Relaxed structures from a DFT study of Te on As's site at the Ga core of the 30° Shockley partial in GaAs (F-43m)

They can include metastable forms and reference structures, such as a clean host or a free molecule. Learned potentials proposed many of the starting structures, and made any amorphous part.

The defect in the dipole's cell (As287Ga288Te, charge -1), relaxed in r2SCAN:
576
Lattice="21.4436 -19.6645 0.9696 20.3312 19.6645 -0.8532 0 0 16.0337" pbc="T T T"
As 12.499 9.389 -0.354
Ga 28.729 10.241 -0.28
As 17.193 6.127 -0.189
As 24.151 6.129 -0.152
Ga 19.511 6.94 -0.154
Ga 26.456 6.949 -0.203
As 19.491 9.395 -0.162
As 26.431 9.397 -0.204
Ga 14.832 10.204 -0.231
Ga 21.809 10.213 -0.153
As 14.86 12.668 -0.196
Ga 24.21 3.678 -0.101
As 21.816 12.667 -0.113
Ga 17.196 13.482 -0.124
Ga 24.13 13.492 -0.139
As 24.163 15.943 -0.061
Ga 15.154 0.389 0.032
As 17.272 15.937 -0.021
Ga 19.6 16.778 -0.001
As 12.893 -0.44 0.061
Ga 26.835 -2.853 0.242
Ga 12.951 -2.893 0.263
As 29.288 -6.944 0.405
As 31.649 -3.587 0.417
Ga 10.732 -6.253 0.473
Ga 31.61 -6.078 0.504
As 10.717 -3.848 0.475
As 8.4 -6.995 0.608
Ga 6.136 -2.873 0.746
Ga 34.011 -2.784 0.884
As 6.217 -0.411 0.938
Ga 3.962 0.419 0.983
As 41.208 -0.424 1.118
Ga 38.932 0.417 1.177
As 4.229 2.875 1.217
As 34.164 -0.349 1.284
Ga 6.597 3.662 1.292
As 6.642 6.131 1.378
Ga 34.491 3.755 1.514
As 34.53 6.192 1.541
Ga 8.987 6.917 1.549
Ga 11.326 10.245 1.615
As 11.415 2.79 1.673
As 32.19 3.002 1.677
As 13.687 6.116 1.717
Ga 29.909 7.004 1.674
As 29.895 9.439 1.698
Ga 13.727 3.651 1.785
As 27.62 6.145 1.793
Ga 16.012 6.936 1.801
As 16.002 9.396 1.786
As 22.964 9.392 1.846
Ga 18.328 10.21 1.841
Ga 25.273 10.212 1.809
As 25.27 12.658 1.847
As 9.515 -0.615 1.948
As 18.43 2.855 1.898
As 25.376 2.862 1.907
Ga 20.736 3.672 1.912
Ga 27.67 3.694 1.853
As 20.679 6.125 1.858
Ga 22.989 6.942 1.852
As 18.345 12.666 1.883
Ga 20.668 13.489 1.901
As 23.212 -0.417 2.041
As 30.04 -0.401 1.952
Ga 11.703 0.354 2.044
Ga 18.571 0.404 2.043
Ga 25.507 0.411 2.005
As 20.722 15.943 1.992
Ga 23.041 16.779 1.97
As 16.286 -0.421 2.072
As 18.732 -16.785 2.216
Ga 21.048 -15.957 2.185
As 21.036 -3.686 2.183
Ga 16.396 -2.872 2.197
Ga 23.341 -2.868 2.187
As 21.11 -13.502 2.256
Ga 16.503 -12.665 2.315
Ga 23.432 -12.687 2.268
As 16.505 -10.218 2.334
As 23.451 -10.229 2.291
Ga 18.813 -9.405 2.29
Ga 25.775 -9.418 2.337
As 18.789 -6.954 2.269
As 25.764 -6.959 2.305
Ga 14.157 -6.152 2.337
Ga 21.097 -6.138 2.253
As 14.108 -3.703 2.272
As 28.044 -3.677 2.279
Ga 30.36 -2.813 2.33
Ga 28.084 -6.135 2.38
Ga 32.166 0.666 2.378
As 30.449 -10.264 2.481
Ga 11.883 -9.44 2.458
As 11.87 -7.008 2.479
As 32.793 -6.936 2.536
Ga 9.557 -2.966 2.464
Ga 7.244 -6.187 2.633
As 7.257 -3.754 2.702
Ga 35.135 -6.151 2.761
As 35.194 -3.691 2.856
Ga 7.539 0.381 2.935
Ga 37.554 -2.886 2.95
As 2.827 -0.421 2.979
Ga 0.552 0.419 3.04
As 37.786 -0.434 3.159
Ga 35.508 0.373 3.256
As 7.79 2.829 3.301
As 35.618 2.858 3.465
Ga 10.166 3.581 3.601
As 10.164 6.072 3.585
Ga 33.381 7 3.564
As 12.496 9.404 3.645
Ga 31.081 3.858 3.691
As 31.051 6.269 3.683
Ga 12.49 6.923 3.691
Ga 28.74 10.232 3.726
As 14.931 2.842 3.829
As 28.838 2.872 3.84
As 17.191 6.124 3.82
Ga 26.46 6.961 3.801
As 19.493 9.393 3.846
As 26.433 9.406 3.803
Ga 14.827 10.218 3.776
As 14.848 12.684 3.809
As 21.91 2.856 3.926
Ga 17.244 3.667 3.882
Ga 24.209 3.678 3.904
As 24.157 6.13 3.854
Ga 19.509 6.938 3.856
Ga 21.81 10.212 3.855
As 21.821 12.666 3.893
Ga 17.184 13.489 3.888
Ga 24.136 13.492 3.868
As 24.181 15.945 3.945
As 19.754 -0.417 4.049
As 26.622 -0.416 4.048
Ga 22.044 0.406 4.031
Ga 28.903 0.394 3.971
As 17.24 15.945 3.985
Ga 19.574 16.779 4.007
As 12.806 -0.444 4.107
Ga 15.094 0.391 4.055
As 22.188 -16.783 4.181
Ga 17.582 -15.961 4.237
Ga 24.525 -15.96 4.195
As 17.567 -3.69 4.203
As 24.522 -3.691 4.211
Ga 19.862 -2.868 4.172
Ga 26.833 -2.86 4.242
As 17.643 -13.504 4.301
As 24.589 -13.501 4.274
Ga 19.955 -12.684 4.268
Ga 26.925 -12.698 4.34
As 19.968 -10.228 4.292
Ga 15.349 -9.405 4.348
Ga 22.284 -9.413 4.291
As 15.325 -6.96 4.332
As 22.264 -6.958 4.267
Ga 17.626 -6.14 4.272
Ga 24.58 -6.145 4.292
Ga 12.943 -2.892 4.276
As 13.049 -10.234 4.439
As 26.952 -10.23 4.353
As 29.296 -6.937 4.404
As 31.66 -3.583 4.387
Ga 29.284 -9.416 4.457
Ga 10.701 -6.17 4.485
Ga 31.623 -6.069 4.498
As 10.665 -3.728 4.491
As 8.397 -6.993 4.616
Ga 6.168 -2.896 4.749
Ga 34.04 -2.838 4.862
As 6.315 -0.434 4.903
Ga 32.25 0.659 4.86
Ga 4.035 0.412 4.971
As 41.159 -0.422 5.142
Ga 38.875 0.416 5.211
As 4.244 2.872 5.219
As 34.369 -0.426 5.28
Ga 6.605 3.667 5.293
As 6.646 6.134 5.381
Ga 34.511 3.758 5.486
As 34.538 6.194 5.544
As 32.226 2.98 5.638
Ga 8.991 6.916 5.556
Ga 11.326 10.247 5.62
As 11.394 2.792 5.679
As 13.683 6.11 5.721
Ga 29.904 7.014 5.714
As 29.893 9.446 5.722
Ga 13.72 3.642 5.796
Ga 27.659 3.702 5.819
As 27.615 6.152 5.798
Ga 16.008 6.933 5.807
As 16.001 9.395 5.788
Ga 18.328 10.207 5.846
Ga 25.274 10.209 5.821
As 30.233 -0.341 5.939
As 18.434 2.855 5.906
As 25.369 2.863 5.913
Ga 20.74 3.672 5.921
As 20.681 6.124 5.866
Ga 22.991 6.94 5.858
As 22.964 9.391 5.855
As 18.347 12.664 5.883
As 25.268 12.654 5.859
Ga 20.67 13.488 5.905
Ga 18.585 0.404 6.035
Ga 25.467 0.412 6.031
As 20.727 15.942 5.985
Ga 23.046 16.782 5.968
As 16.303 -0.423 6.055
As 23.185 -0.42 6.06
Ga 11.59 0.358 6.084
As 18.719 -16.786 6.226
Ga 21.04 -15.958 6.196
As 21.027 -3.689 6.191
Ga 16.401 -2.874 6.199
Ga 23.329 -2.87 6.186
As 21.106 -13.502 6.265
Ga 16.507 -12.663 6.319
Ga 23.429 -12.683 6.277
As 16.506 -10.216 6.343
As 23.452 -10.225 6.299
Ga 18.813 -9.404 6.3
Ga 25.778 -9.414 6.344
As 18.787 -6.954 6.28
As 25.771 -6.952 6.31
Ga 14.16 -6.153 6.34
Ga 21.095 -6.14 6.263
As 14.113 -3.706 6.275
As 28.063 -3.658 6.275
Ga 30.383 -2.774 6.281
Ga 28.094 -6.122 6.372
As 30.451 -10.266 6.486
Ga 11.882 -9.438 6.452
As 11.871 -7.007 6.453
As 32.79 -6.935 6.543
Ga 7.242 -6.194 6.645
Ga 9.542 -2.973 6.559
As 7.244 -3.761 6.73
Ga 35.13 -6.149 6.78
As 35.176 -3.688 6.888
Ga 37.533 -2.874 6.966
As 9.575 -0.607 7.017
As 2.853 -0.418 6.955
Ga 0.577 0.419 7.019
Ga 7.399 0.393 6.967
As 37.704 -0.415 7.208
Ga 35.416 0.453 7.329
As 7.766 2.83 7.31
As 35.601 2.907 7.482
Ga 10.156 3.569 7.618
As 10.158 6.063 7.595
Ga 33.377 6.993 7.568
As 12.5 9.391 7.644
Ga 31.083 3.735 7.675
As 31.072 6.184 7.681
Ga 12.488 6.912 7.697
Ga 28.729 10.24 7.738
As 14.939 2.841 7.836
As 28.803 2.91 7.831
As 17.193 6.128 7.827
Ga 26.456 6.948 7.814
As 26.431 9.396 7.814
Ga 14.831 10.208 7.782
As 14.858 12.673 7.812
Ga 28.968 0.475 7.877
As 21.911 2.854 7.938
Ga 17.246 3.671 7.888
Ga 24.211 3.678 7.913
As 24.151 6.128 7.865
Ga 19.511 6.94 7.863
As 19.491 9.395 7.854
Ga 21.809 10.213 7.863
As 21.816 12.667 7.902
Ga 17.195 13.484 7.889
Ga 24.13 13.491 7.877
As 26.682 -0.402 8.019
Ga 15.154 0.389 8.05
Ga 22.024 0.403 8.05
As 17.267 15.94 7.969
As 24.163 15.943 7.955
Ga 19.597 16.778 8.005
As 12.893 -0.44 8.078
As 19.734 -0.417 8.066
As 22.195 -16.784 8.183
Ga 17.583 -15.954 8.25
Ga 24.53 -15.962 8.198
As 17.561 -3.689 8.215
As 24.511 -3.688 8.209
Ga 19.859 -2.868 8.184
Ga 26.812 -2.85 8.214
As 17.641 -13.499 8.311
As 24.591 -13.503 8.278
Ga 19.955 -12.682 8.278
Ga 26.928 -12.704 8.347
As 19.97 -10.227 8.3
Ga 22.285 -9.412 8.299
As 15.318 -6.962 8.342
As 22.268 -6.957 8.274
Ga 17.62 -6.14 8.283
Ga 24.584 -6.143 8.295
Ga 12.952 -2.893 8.281
As 13.037 -10.231 8.447
As 26.951 -10.235 8.361
Ga 15.342 -9.409 8.357
As 29.288 -6.944 8.404
As 31.65 -3.585 8.363
Ga 29.283 -9.424 8.462
Ga 10.732 -6.253 8.491
Ga 31.607 -6.075 8.498
As 10.718 -3.848 8.493
As 8.4 -6.996 8.626
Ga 6.137 -2.873 8.763
Ga 34.007 -2.786 8.88
As 6.217 -0.411 8.955
Ga 3.962 0.419 8.999
As 41.206 -0.424 9.13
Ga 38.931 0.418 9.183
As 4.229 2.874 9.233
As 34.169 -0.353 9.3
Ga 6.597 3.66 9.308
As 6.642 6.129 9.394
Ga 34.491 3.756 9.522
As 34.529 6.193 9.556
Ga 8.987 6.912 9.564
Ga 11.335 10.22 9.62
As 11.415 2.79 9.689
As 32.19 3 9.694
As 13.687 6.117 9.73
Ga 29.909 7.003 9.692
As 29.895 9.438 9.716
Ga 13.727 3.651 9.8
As 27.621 6.142 9.81
Ga 16.011 6.935 9.816
As 16.002 9.396 9.799
Ga 25.274 10.211 9.827
As 30.016 -0.339 9.945
As 18.43 2.855 9.915
As 25.377 2.863 9.923
Ga 20.737 3.672 9.929
Ga 27.671 3.689 9.866
As 20.679 6.124 9.875
Ga 22.989 6.941 9.869
As 22.964 9.392 9.863
Ga 18.328 10.21 9.857
As 18.346 12.668 9.895
As 25.27 12.657 9.864
Ga 20.669 13.49 9.916
As 9.515 -0.615 9.966
Ga 25.505 0.413 10.014
As 20.719 15.944 10.002
Ga 23.039 16.779 9.984
Ga 30.211 -2.745 10.1
As 16.287 -0.421 10.089
As 23.212 -0.417 10.057
Ga 11.703 0.354 10.061
Ga 18.573 0.404 10.06
As 18.732 -16.785 10.229
Ga 21.048 -15.958 10.2
As 21.037 -3.686 10.2
Ga 16.398 -2.872 10.215
Ga 23.342 -2.867 10.201
As 21.109 -13.502 10.272
Ga 16.503 -12.666 10.33
Ga 23.431 -12.688 10.284
As 23.449 -10.23 10.307
Ga 18.813 -9.405 10.307
As 18.79 -6.954 10.286
As 25.76 -6.963 10.321
Ga 21.098 -6.139 10.27
As 14.109 -3.703 10.29
As 27.977 -3.691 10.272
As 16.505 -10.218 10.351
Ga 25.773 -9.423 10.351
Ga 14.157 -6.152 10.354
Ga 28.083 -6.153 10.374
Ga 32.177 0.659 10.382
As 30.45 -10.269 10.494
Ga 11.883 -9.44 10.476
As 11.87 -7.008 10.496
As 32.811 -6.96 10.524
Ga 9.557 -2.967 10.481
Ga 7.244 -6.187 10.65
As 7.256 -3.754 10.719
Ga 35.152 -6.161 10.783
As 35.228 -3.694 10.846
Ga 37.587 -2.885 10.953
As 2.826 -0.421 10.994
Ga 7.538 0.38 10.952
Ga 0.551 0.419 11.054
As 37.796 -0.432 11.173
Ga 35.526 0.392 11.255
As 7.789 2.827 11.318
As 35.623 2.87 11.475
Ga 10.166 3.579 11.618
As 10.163 6.069 11.601
Ga 33.382 6.998 11.58
Ga 31.086 3.855 11.71
As 31.052 6.266 11.701
Ga 12.491 6.916 11.708
As 12.498 9.397 11.662
Ga 28.74 10.233 11.743
As 14.93 2.844 11.846
As 17.19 6.124 11.836
Ga 26.461 6.957 11.82
As 26.434 9.404 11.82
Ga 14.831 10.207 11.793
As 14.861 12.675 11.826
As 21.911 2.856 11.944
As 28.839 2.874 11.861
Ga 17.244 3.667 11.899
Ga 24.21 3.676 11.922
As 24.157 6.129 11.871
Ga 19.509 6.938 11.872
As 19.492 9.393 11.862
Ga 21.809 10.213 11.872
As 21.82 12.667 11.91
Ga 17.196 13.489 11.905
Ga 24.136 13.492 11.885
Ga 28.891 0.398 11.999
As 17.249 15.946 12.002
As 24.178 15.945 11.961
Ga 19.582 16.779 12.023
As 12.806 -0.444 12.124
As 19.756 -0.417 12.067
As 26.615 -0.41 12.067
Ga 15.093 0.392 12.072
Ga 22.046 0.405 12.05
As 22.186 -16.784 12.197
Ga 24.523 -15.963 12.211
As 17.57 -3.69 12.221
As 24.521 -3.692 12.231
Ga 19.866 -2.868 12.192
Ga 17.589 -15.956 12.251
As 17.645 -13.501 12.317
As 24.585 -13.505 12.29
Ga 19.957 -12.683 12.285
As 19.969 -10.227 12.309
Ga 22.285 -9.413 12.308
As 15.326 -6.96 12.349
As 22.266 -6.957 12.284
Ga 17.627 -6.14 12.29
Ga 24.583 -6.146 12.31
Ga 12.942 -2.892 12.293
Ga 26.826 -2.847 12.266
Ga 26.922 -12.707 12.357
As 26.942 -10.241 12.37
Ga 15.349 -9.405 12.365
As 29.263 -6.965 12.424
Te 31.673 -3.572 12.374
As 13.05 -10.235 12.456
Ga 29.275 -9.447 12.475
Ga 31.625 -6.286 12.527
Ga 10.701 -6.171 12.502
As 10.665 -3.728 12.507
As 8.396 -6.993 12.633
Ga 6.165 -2.896 12.765
Ga 34.294 -2.778 12.915
As 6.314 -0.434 12.92
Ga 32.25 0.649 12.866
Ga 4.033 0.412 12.988
As 41.163 -0.422 13.159
Ga 38.881 0.419 13.229
As 4.243 2.871 13.236
As 34.403 -0.379 13.302
Ga 6.604 3.664 13.31
As 6.645 6.131 13.399
Ga 34.514 3.755 13.504
As 34.538 6.191 13.561
Ga 8.99 6.908 13.574
As 11.394 2.792 13.697
As 32.23 2.971 13.656
As 13.682 6.11 13.742
Ga 29.904 7.014 13.731
As 29.893 9.446 13.738
Ga 11.333 10.215 13.65
Ga 13.72 3.642 13.814
Ga 27.662 3.696 13.846
As 27.616 6.147 13.818
Ga 16.008 6.931 13.825
As 16.002 9.392 13.808
Ga 25.273 10.209 13.837
As 18.433 2.855 13.923
As 25.37 2.862 13.933
Ga 20.74 3.672 13.938
As 20.68 6.124 13.883
Ga 22.991 6.94 13.875
As 22.963 9.391 13.871
Ga 18.328 10.206 13.864
As 18.35 12.663 13.903
As 25.267 12.655 13.875
Ga 20.672 13.489 13.924
As 30.231 -0.32 13.976
As 20.725 15.943 14.006
Ga 23.045 16.782 13.987
As 16.303 -0.422 14.071
As 23.188 -0.421 14.081
Ga 11.589 0.358 14.1
Ga 18.585 0.404 14.052
Ga 25.469 0.411 14.061
As 18.72 -16.783 14.243
Ga 21.041 -15.958 14.213
As 21.033 -3.688 14.211
Ga 16.401 -2.874 14.216
Ga 23.338 -2.87 14.214
As 21.107 -13.501 14.283
Ga 16.508 -12.664 14.336
Ga 23.43 -12.684 14.295
As 23.452 -10.225 14.317
Ga 18.814 -9.404 14.317
As 18.788 -6.954 14.297
As 25.771 -6.952 14.331
Ga 21.096 -6.14 14.281
As 14.113 -3.706 14.292
As 28.044 -3.666 14.306
As 16.506 -10.217 14.361
Ga 25.778 -9.416 14.365
Ga 14.16 -6.154 14.357
Ga 28.097 -6.134 14.414
As 30.449 -10.273 14.508
Ga 11.883 -9.44 14.469
As 11.871 -7.008 14.47
Ga 30.314 -2.718 14.48
As 32.804 -6.966 14.595
Ga 9.54 -2.973 14.575
Ga 7.241 -6.194 14.662
As 7.243 -3.761 14.746
Ga 35.151 -6.168 14.795
As 35.226 -3.706 14.956
Ga 37.574 -2.875 15.003
As 9.575 -0.607 15.031
As 2.853 -0.418 14.973
Ga 0.577 0.419 15.039
Ga 7.398 0.393 14.984
As 37.716 -0.415 15.229
As 7.765 2.83 15.328
Ga 35.436 0.467 15.374
As 35.607 2.917 15.505
Ga 10.156 3.568 15.636
As 10.158 6.062 15.615
Ga 33.377 6.991 15.586
Ga 31.085 3.734 15.695
As 31.072 6.182 15.696
Ga 12.488 6.911 15.721
Ga 28.977 0.466 15.945
As 14.938 2.841 15.853
As 28.807 2.902 15.86
Ga 17.246 3.671 15.906
As 26.688 -0.405 16.046
As 21.91 2.854 15.955
As 19.733 -0.417 16.083
Ga 22.024 0.403 16.069
As 22.194 -16.784 16.201
Ga 24.53 -15.962 16.215
As 17.561 -3.689 16.231
As 24.526 -3.685 16.238
Ga 19.859 -2.868 16.201
Ga 17.589 -15.95 16.27
As 17.644 -13.496 16.329
As 24.591 -13.503 16.296
Ga 19.957 -12.68 16.295
As 19.971 -10.225 16.317
Ga 22.286 -9.41 16.318
As 22.269 -6.955 16.292
Ga 17.62 -6.14 16.299
Ga 24.586 -6.141 16.319
Ga 26.928 -12.704 16.365
As 26.951 -10.235 16.38
Ga 15.342 -9.41 16.374
As 15.317 -6.962 16.359
As 13.038 -10.233 16.464
Ga 29.283 -9.424 16.485
